Relaxed structures from a DFT study of interstitial Cl at the 90° Shockley partial in Ge (Fd-3m)

They can include metastable forms and reference structures, such as a clean host or a free molecule. Learned potentials proposed many of the starting structures, and made any amorphous part.

The defect in the dipole's cell (ClGe576, charge -1), relaxed in r2SCAN:
577
Lattice="19.6782 -19.7375 0.0104 21.9969 19.7375 -0.0297 0 0 16.0607" pbc="T T T"
Ge 20.515 -16.854 0.032
Ge 22.794 -16.019 0.024
Ge 15.738 -13.552 0.035
Ge 22.695 -13.563 0.019
Ge 18.057 -12.73 0.032
Ge 24.972 -12.703 0.01
Ge 11.012 -10.298 0.03
Ge 18.02 -10.263 0.023
Ge 24.935 -10.265 0.004
Ge 13.344 -9.447 0.009
Ge 20.342 -9.447 0.016
Ge 20.367 -6.985 0.011
Ge 15.726 -6.152 0.008
Ge 22.691 -6.165 0.003
Ge 29.535 -6.247 0
Ge 8.612 -6.143 0.011
Ge 29.523 -3.82 -0.005
Ge 15.828 -3.683 0.003
Ge 22.793 -3.703 -0.001
Ge 3.828 -2.879 0.02
Ge 18.2 -2.875 0.001
Ge 18.521 -0.424 0.002
Ge 1.139 0.418 0.042
Ge 7.677 2.915 -0.003
Ge 21.155 2.871 -0.012
Ge 35.515 2.865 0.045
Ge 14.361 3.019 0.008
Ge 30.62 3.58 0.045
Ge 23.502 3.7 -0.013
Ge 37.832 3.72 0.021
Ge 16.663 3.765 -0.008
Ge 30.657 6.083 0.017
Ge 16.723 6.201 -0.006
Ge 23.614 6.161 -0.013
Ge 33.006 6.93 0.02
Ge 19.029 7.005 -0.013
Ge 25.956 6.971 -0.005
Ge 25.986 9.441 -0.009
Ge 19.048 9.453 -0.009
Ge 14.452 10.245 0.007
Ge 21.352 10.278 -0.017
Ge 28.318 10.259 0.009
Ge 14.42 12.676 0.036
Ge 21.317 12.734 -0.017
Ge 28.291 12.738 -0.007
Ge 23.62 13.562 -0.015
Ge 23.523 16.023 -0.013
Ge 18.882 16.821 -0.011
Ge 31.813 -3.093 0.085
Ge 3.501 -0.416 0.086
Ge 7.953 0.45 0.072
Ge 13.926 0.642 0.267
Ge 32.24 -0.733 0.444
Ge 34.589 -0.917 1.144
Ge 11.607 0.649 1.298
Ge 11.046 3.001 1.835
Ge 12.232 -3.576 1.871
Ge 35.182 -3.124 1.948
Ge 28.777 -0.482 1.938
Ge 24.339 0.405 1.925
Ge 8.715 7.059 1.934
Ge 17.057 -16.825 2.049
Ge 19.357 -16.005 2.042
Ge 19.242 -13.547 2.035
Ge 26.124 -13.531 2.002
Ge 14.517 -12.773 2.044
Ge 21.544 -12.728 2.026
Ge 14.508 -10.281 2.024
Ge 21.501 -10.272 2.019
Ge 28.368 -10.26 1.977
Ge 30.681 -9.512 1.992
Ge 9.84 -9.436 2.036
Ge 16.845 -9.449 2.034
Ge 23.803 -9.443 2.015
Ge 30.658 -7.098 1.995
Ge 16.874 -6.972 2.027
Ge 23.821 -6.994 2.011
Ge 9.843 -6.928 2.014
Ge 19.218 -6.162 2.022
Ge 26.129 -6.182 1.998
Ge 12.194 -6.078 1.951
Ge 5.031 -3.689 2.034
Ge 19.323 -3.696 2.018
Ge 26.212 -3.731 1.997
Ge 21.67 -2.871 2.005
Ge 28.521 -2.939 2.025
Ge 7.351 -2.827 2.043
Ge 14.673 -2.811 1.99
Ge 21.966 -0.418 1.98
Ge 17.491 0.427 2.031
Ge 39.385 0.448 1.98
Ge 4.27 2.885 2.024
Ge 17.723 2.883 2.003
Ge 24.661 2.857 1.98
Ge 27.056 3.639 1.982
Ge 20.043 3.707 1.999
Ge 6.514 3.765 1.984
Ge 13.275 3.898 1.989
Ge 27.135 6.121 1.99
Ge 34.183 6.053 2.027
Ge 20.15 6.163 1.994
Ge 13.301 6.303 2.001
Ge 29.496 6.917 2.041
Ge 15.61 7.036 2.002
Ge 22.47 6.994 1.994
Ge 29.511 9.423 2.013
Ge 15.609 9.463 2.012
Ge 22.502 9.455 1.994
Ge 17.901 10.282 1.999
Ge 24.823 10.278 1.996
Ge 17.862 12.728 1.998
Ge 24.796 12.746 1.996
Ge 20.153 13.549 1.993
Ge 27.115 13.58 2.001
Ge 20.058 16 1.988
Ge 22.332 16.849 1.994
Ge 22.027 19.313 2.01
Ge 32.942 -6.302 2.081
Ge 32.889 -3.881 2.122
Ge 15.18 -0.383 2.077
Ge 4.672 0.435 2.094
Ge 31.719 2.732 2.102
Ge 34.186 3.519 2.073
Ge 7.086 -0.356 2.196
Ge 31.073 0.323 2.36
Cl 34.177 0.075 3.167
Ge 11.747 -0.358 3.601
Ge 11.127 -2.762 3.909
Ge 27.662 0.369 3.929
Ge 9.893 3.853 3.858
Ge 9.876 6.276 3.917
Ge 22.801 -16.007 4.043
Ge 22.695 -13.556 4.034
Ge 15.767 -13.509 4.048
Ge 18.083 -12.709 4.045
Ge 24.981 -12.728 4.022
Ge 11.009 -10.301 4.038
Ge 18.037 -10.252 4.036
Ge 24.937 -10.286 4.018
Ge 27.229 -9.47 3.994
Ge 13.335 -9.422 4.025
Ge 20.355 -9.442 4.029
Ge 20.376 -6.985 4.023
Ge 27.225 -7.044 4.004
Ge 13.349 -6.919 3.991
Ge 29.535 -6.314 4.003
Ge 22.693 -6.161 4.017
Ge 8.679 -6.056 4.032
Ge 15.71 -6.124 4.033
Ge 29.557 -3.909 4.013
Ge 22.792 -3.706 4.009
Ge 36.317 -3.725 4.036
Ge 15.785 -3.644 4.033
Ge 8.669 -3.535 4.02
Ge 3.798 -2.885 4.032
Ge 18.178 -2.86 4.028
Ge 25.112 -2.887 4.001
Ge 38.32 -0.463 3.967
Ge 3.478 -0.421 4.043
Ge 25.347 -0.432 3.972
Ge 1.151 0.432 4.027
Ge 20.869 0.417 4.023
Ge 28.171 2.799 4.023
Ge 14.3 2.91 3.971
Ge 21.168 2.871 4
Ge 7.628 3.015 4.017
Ge 16.61 3.715 4.006
Ge 23.516 3.697 3.99
Ge 37.901 3.78 4.039
Ge 16.703 6.168 4.006
Ge 23.626 6.163 3.994
Ge 33.005 6.928 4.035
Ge 19.012 6.986 4
Ge 25.97 6.976 3.994
Ge 12.163 7.071 4.006
Ge 19.038 9.438 3.999
Ge 12.152 9.49 4.012
Ge 26.005 9.456 3.996
Ge 14.464 10.251 4.026
Ge 21.341 10.27 4.003
Ge 28.341 10.292 4.011
Ge 21.307 12.727 4.003
Ge 28.338 12.788 4.001
Ge 16.705 13.55 4.007
Ge 23.609 13.554 4.002
Ge 23.502 16.012 4.003
Ge 18.914 16.819 4.008
Ge 20.523 -16.844 4.051
Ge 18.499 -0.409 4.077
Ge 14.038 0.451 4.055
Ge 35.583 2.993 4.097
Ge 30.617 3.557 4.144
Ge 30.656 6.066 4.076
Ge 14.439 12.676 4.058
Ge 31.785 -3.006 4.166
Ge 8.054 0.626 4.3
Ge 36.132 0.61 4.426
Ge 31.236 -0.651 4.705
Ge 10.365 0.639 5.336
Ge 28.919 -0.648 5.743
Ge 10.928 2.979 5.864
Ge 26.127 -13.51 6.042
Ge 21.541 -12.733 6.048
Ge 21.496 -10.277 6.04
Ge 28.386 -10.257 5.996
Ge 14.53 -10.245 6.033
Ge 23.798 -9.454 6.027
Ge 30.686 -9.459 6.028
Ge 9.837 -9.439 6.045
Ge 16.863 -9.433 6.042
Ge 16.887 -6.966 6.031
Ge 23.812 -7.007 6.025
Ge 30.679 -7.036 6.035
Ge 9.842 -6.934 6.035
Ge 19.228 -6.16 6.03
Ge 26.117 -6.205 6.013
Ge 12.189 -6.085 6.014
Ge 26.173 -3.769 6.012
Ge 5.016 -3.71 6.026
Ge 19.335 -3.7 6.023
Ge 12.216 -3.583 5.981
Ge 28.476 -3.025 5.995
Ge 21.68 -2.872 6.019
Ge 35.175 -2.899 6.048
Ge 7.317 -2.823 6.018
Ge 21.978 -0.422 6.022
Ge 24.309 0.422 5.997
Ge 39.395 0.437 6.007
Ge 4.279 2.9 6.039
Ge 17.708 2.874 6.015
Ge 24.638 2.873 6.006
Ge 13.237 3.743 5.988
Ge 20.039 3.699 6.005
Ge 27.012 3.681 6.007
Ge 6.528 3.793 6.045
Ge 13.271 6.187 5.995
Ge 20.147 6.16 6.005
Ge 27.117 6.15 6.011
Ge 8.736 7.048 5.953
Ge 15.577 6.992 6.014
Ge 22.471 6.983 6.003
Ge 29.471 6.958 6.048
Ge 15.594 9.432 6.028
Ge 22.502 9.445 6.005
Ge 29.501 9.448 6.024
Ge 17.892 10.257 6.003
Ge 24.823 10.264 6.006
Ge 17.862 12.703 6
Ge 24.791 12.732 6.005
Ge 20.149 13.551 6.012
Ge 27.108 13.562 6.007
Ge 20.062 16.007 6.03
Ge 22.341 16.854 6.016
Ge 22.071 19.325 6.018
Ge 17.055 -16.833 6.08
Ge 19.356 -16.012 6.07
Ge 19.239 -13.551 6.058
Ge 14.563 -12.718 6.06
Ge 32.979 -6.254 6.076
Ge 32.95 -3.827 6.127
Ge 14.627 -2.812 6.066
Ge 6.808 -0.385 6.128
Ge 4.506 0.434 6.074
Ge 17.32 0.431 6.086
Ge 32.008 2.81 6.143
Ge 34.326 3.714 6.114
Ge 34.233 6.181 6.058
Ge 34.955 -0.436 6.228
Ge 14.895 -0.345 6.193
Ge 32.629 0.396 6.438
Ge 10.226 -0.389 7.612
Ge 27.923 0.345 7.831
Ge 10.847 -2.799 7.915
Ge 25.504 -0.433 7.941
Ge 9.894 3.84 7.905
Ge 24.981 -12.691 8.043
Ge 24.949 -10.25 8.036
Ge 13.343 -9.44 8.042
Ge 20.345 -9.443 8.048
Ge 27.249 -9.434 8.005
Ge 13.373 -6.955 8.009
Ge 20.37 -6.982 8.042
Ge 27.263 -6.995 8.019
Ge 22.693 -6.161 8.034
Ge 29.57 -6.194 8.038
Ge 8.611 -6.141 8.041
Ge 15.726 -6.15 8.04
Ge 36.328 -3.797 8.017
Ge 8.525 -3.665 8.027
Ge 15.826 -3.682 8.034
Ge 22.795 -3.7 8.03
Ge 29.599 -3.75 8.044
Ge 18.197 -2.873 8.031
Ge 25.125 -2.877 8.015
Ge 18.52 -0.423 8.031
Ge 38.361 -0.43 8.038
Ge 20.852 0.421 8.008
Ge 28.21 2.812 7.975
Ge 7.677 2.918 8.027
Ge 21.154 2.871 8.016
Ge 14.361 3.019 8.037
Ge 23.501 3.701 8.015
Ge 16.663 3.765 8.02
Ge 30.652 6.095 8.046
Ge 16.724 6.201 8.02
Ge 23.614 6.162 8.015
Ge 9.868 6.261 7.96
Ge 12.167 7.034 7.998
Ge 19.028 7.009 8.013
Ge 25.956 6.972 8.022
Ge 25.986 9.442 8.02
Ge 12.159 9.454 8.005
Ge 19.047 9.458 8.014
Ge 14.459 10.252 8.037
Ge 21.352 10.278 8.014
Ge 28.317 10.26 8.035
Ge 21.317 12.734 8.018
Ge 28.29 12.739 8.021
Ge 16.718 13.505 8.009
Ge 23.62 13.562 8.016
Ge 23.524 16.023 8.022
Ge 18.897 16.837 8.032
Ge 20.53 -16.849 8.075
Ge 22.806 -16.013 8.061
Ge 22.704 -13.555 8.053
Ge 15.745 -13.547 8.072
Ge 18.062 -12.724 8.067
Ge 11.006 -10.277 8.063
Ge 18.024 -10.258 8.055
Ge 3.83 -2.878 8.053
Ge 3.512 -0.414 8.124
Ge 1.155 0.422 8.093
Ge 7.951 0.452 8.101
Ge 35.543 2.843 8.112
Ge 30.623 3.593 8.069
Ge 37.845 3.725 8.069
Ge 32.994 6.961 8.054
Ge 14.431 12.684 8.071
Ge 31.91 -2.982 8.171
Ge 36.068 0.406 8.159
Ge 13.926 0.642 8.296
Ge 32.463 -0.639 8.711
Ge 11.606 0.649 9.327
Ge 12.231 -3.573 9.903
Ge 34.74 -0.643 9.865
Ge 11.047 3 9.865
Ge 26.129 -13.527 10.034
Ge 28.375 -10.253 10.007
Ge 30.689 -9.503 10.021
Ge 23.804 -9.44 10.046
Ge 30.675 -7.086 10.026
Ge 23.825 -6.99 10.04
Ge 9.84 -6.92 10.047
Ge 26.133 -6.174 10.027
Ge 12.192 -6.075 9.983
Ge 19.318 -3.698 10.048
Ge 26.219 -3.722 10.024
Ge 35.209 -3.029 10.044
Ge 21.664 -2.872 10.033
Ge 14.671 -2.81 10.021
Ge 28.769 -0.455 9.964
Ge 21.96 -0.418 10.009
Ge 24.331 0.407 9.955
Ge 17.722 2.883 10.032
Ge 24.657 2.859 10.009
Ge 27.051 3.643 10.01
Ge 20.043 3.706 10.026
Ge 6.52 3.769 10.017
Ge 13.276 3.896 10.018
Ge 27.131 6.125 10.02
Ge 20.151 6.162 10.019
Ge 13.302 6.3 10.029
Ge 15.612 7.031 10.03
Ge 22.47 6.993 10.023
Ge 8.72 7.064 9.964
Ge 29.507 9.43 10.042
Ge 15.614 9.456 10.039
Ge 22.503 9.454 10.024
Ge 17.905 10.277 10.026
Ge 24.824 10.277 10.026
Ge 17.867 12.72 10.027
Ge 24.797 12.744 10.026
Ge 20.154 13.552 10.027
Ge 27.116 13.578 10.031
Ge 20.055 16.003 10.033
Ge 22.333 16.845 10.031
Ge 17.064 -16.851 10.087
Ge 19.355 -16.009 10.079
Ge 19.241 -13.552 10.069
Ge 14.507 -12.781 10.076
Ge 21.542 -12.728 10.058
Ge 14.503 -10.287 10.056
Ge 21.502 -10.272 10.05
Ge 16.84 -9.454 10.064
Ge 9.834 -9.425 10.07
Ge 16.871 -6.975 10.058
Ge 32.963 -6.296 10.115
Ge 19.214 -6.164 10.051
Ge 5.033 -3.691 10.065
Ge 28.528 -2.916 10.057
Ge 7.353 -2.828 10.075
Ge 15.18 -0.383 10.107
Ge 4.681 0.437 10.129
Ge 17.491 0.428 10.061
Ge 39.401 0.424 10.057
Ge 31.706 2.769 10.141
Ge 4.278 2.887 10.059
Ge 34.166 3.553 10.08
Ge 34.163 6.072 10.051
Ge 29.489 6.927 10.069
Ge 22.04 19.308 10.058
Ge 32.947 -3.877 10.166
Ge 7.091 -0.356 10.228
Ge 31.05 0.368 10.399
Ge 11.748 -0.357 11.631
Ge 11.126 -2.76 11.941
Ge 35.768 0.36 11.888
Ge 9.894 3.85 11.889
Ge 9.875 6.272 11.946
Ge 24.935 -10.288 12.047
Ge 27.227 -9.473 12.023
Ge 27.222 -7.047 12.031
Ge 13.348 -6.919 12.021
Ge 29.532 -6.319 12.028
Ge 22.684 -6.168 12.045
Ge 29.553 -3.915 12.034
Ge 22.783 -3.712 12.035
Ge 25.1 -2.889 12.023
Ge 25.335 -0.433 12.001
Ge 38.18 -0.442 11.986
Ge 27.646 0.377 11.957
Ge 35.493 2.831 12.047
Ge 14.3 2.91 12.001
Ge 21.166 2.871 12.03
Ge 7.631 3.012 12.048
Ge 16.611 3.714 12.036
Ge 23.514 3.696 12.021
Ge 16.704 6.165 12.036
Ge 23.625 6.162 12.025
Ge 19.015 6.978 12.027
Ge 25.969 6.975 12.027
Ge 12.162 7.065 12.035
Ge 19.043 9.426 12.023
Ge 12.151 9.481 12.039
Ge 26.004 9.455 12.028
Ge 21.343 10.267 12.033
Ge 28.34 10.293 12.044
Ge 21.309 12.724 12.033
Ge 28.338 12.787 12.032
Ge 16.714 13.511 12.045
Ge 23.611 13.551 12.033
Ge 23.505 16.008 12.035
Ge 18.892 16.843 12.037
Ge 20.523 -16.849 12.084
Ge 22.801 -16.009 12.075
Ge 15.73 -13.579 12.074
Ge 22.694 -13.559 12.065
Ge 18.049 -12.746 12.073
Ge 24.98 -12.73 12.052
Ge 11.004 -10.295 12.07
Ge 18.019 -10.28 12.064
Ge 20.34 -9.459 12.058
Ge 13.332 -9.422 12.055
Ge 20.367 -6.998 12.052
Ge 8.678 -6.054 12.066
Ge 15.708 -6.125 12.064
Ge 36.326 -3.784 12.071
Ge 15.783 -3.644 12.064
Ge 8.67 -3.534 12.052
Ge 3.801 -2.887 12.064
Ge 18.176 -2.86 12.059
Ge 3.486 -0.423 12.077
Ge 18.498 -0.409 12.108
Ge 1.162 0.427 12.066
Ge 20.868 0.417 12.054
Ge 14.038 0.451 12.085
Ge 28.157 2.807 12.054
Ge 37.816 3.689 12.051
Ge 30.644 6.085 12.107
Ge 32.994 6.937 12.063
Ge 14.466 10.23 12.054
Ge 14.446 12.648 12.084
Ge 31.783 -3.018 12.173
Ge 30.595 3.584 12.174
Ge 8.057 0.624 12.332
Ge 31.206 -0.663 12.656
Ge 10.366 0.638 13.368
Ge 28.91 -0.659 13.757
Ge 10.929 2.978 13.895
Ge 28.379 -10.268 14.024
Ge 26.106 -6.213 14.038
Ge 12.189 -6.085 14.046
Ge 26.154 -3.776 14.032
Ge 12.217 -3.584 14.012
Ge 28.454 -3.037 14.008
Ge 21.678 -2.875 14.049
Ge 7.318 -2.824 14.05
Ge 34.879 -0.449 13.968
Ge 24.308 0.42 14.032
Ge 39.348 0.409 13.996
Ge 17.708 2.874 14.047
Ge 24.635 2.871 14.038
Ge 13.238 3.74 14.019
Ge 20.039 3.698 14.037
Ge 27.007 3.681 14.043
Ge 13.27 6.184 14.026
Ge 20.147 6.159 14.037
Ge 27.115 6.15 14.046
Ge 8.733 7.039 13.981
Ge 15.577 6.985 14.046
Ge 22.471 6.981 14.035
Ge 22.502 9.443 14.036
Ge 17.899 10.228 14.032
Ge 24.823 10.263 14.038
Ge 17.876 12.664 14.022
Ge 24.792 12.73 14.036
Ge 20.147 13.55 14.039
Ge 27.109 13.56 14.039
Ge 20.055 16.01 14.043
Ge 22.337 16.85 14.043
Ge 22.04 19.317 14.03
Ge 17.024 -16.862 14.091
Ge 19.327 -16.027 14.089
Ge 19.225 -13.565 14.083
Ge 26.124 -13.516 14.072
Ge 14.551 -12.738 14.08
Ge 21.53 -12.742 14.075
Ge 14.524 -10.26 14.059
Ge 21.487 -10.286 14.068
Ge 23.79 -9.462 14.054
Ge 30.679 -9.475 14.054
Ge 9.837 -9.442 14.081
Ge 16.856 -9.444 14.069
Ge 30.666 -7.057 14.058
Ge 16.884 -6.974 14.059
Ge 23.802 -7.014 14.052
Ge 9.843 -6.936 14.067
Ge 32.969 -6.29 14.091
Ge 19.224 -6.165 14.059
Ge 32.931 -3.873 14.129
Ge 5.018 -3.712 14.057
Ge 19.333 -3.704 14.052
Ge 35.148 -2.929 14.05
Ge 14.627 -2.812 14.098
Ge 21.977 -0.424 14.054
Ge 4.51 0.431 14.106
Ge 17.32 0.431 14.118
Ge 4.278 2.897 14.068
Ge 34.302 3.671 14.083
Ge 6.527 3.789 14.075
Ge 34.227 6.148 14.066
Ge 29.469 6.961 14.086
Ge 15.594 9.422 14.06
Ge 29.5 9.449 14.059
Ge 6.811 -0.387 14.161
Ge 14.895 -0.344 14.224
Ge 31.975 2.809 14.156
Ge 32.57 0.388 14.34
Ge 10.228 -0.39 15.645
Ge 10.848 -2.8 15.946
Ge 27.935 0.334 15.863
Ge 36.056 0.459 15.897
Ge 9.893 3.838 15.936
Ge 27.233 -9.458 16.033
Ge 13.373 -6.96 16.037
Ge 27.234 -7.027 16.046
Ge 36.327 -3.854 15.997
Ge 25.124 -2.882 16.046
Ge 25.51 -0.439 15.972
Ge 38.33 -0.448 16.035
Ge 20.854 0.42 16.041
Ge 28.209 2.802 16.007
Ge 9.866 6.258 15.99
Ge 12.164 7.029 16.029
Ge 12.154 9.448 16.034
Ge 16.72 13.459 16.016
Ge 8.526 -3.666 16.058
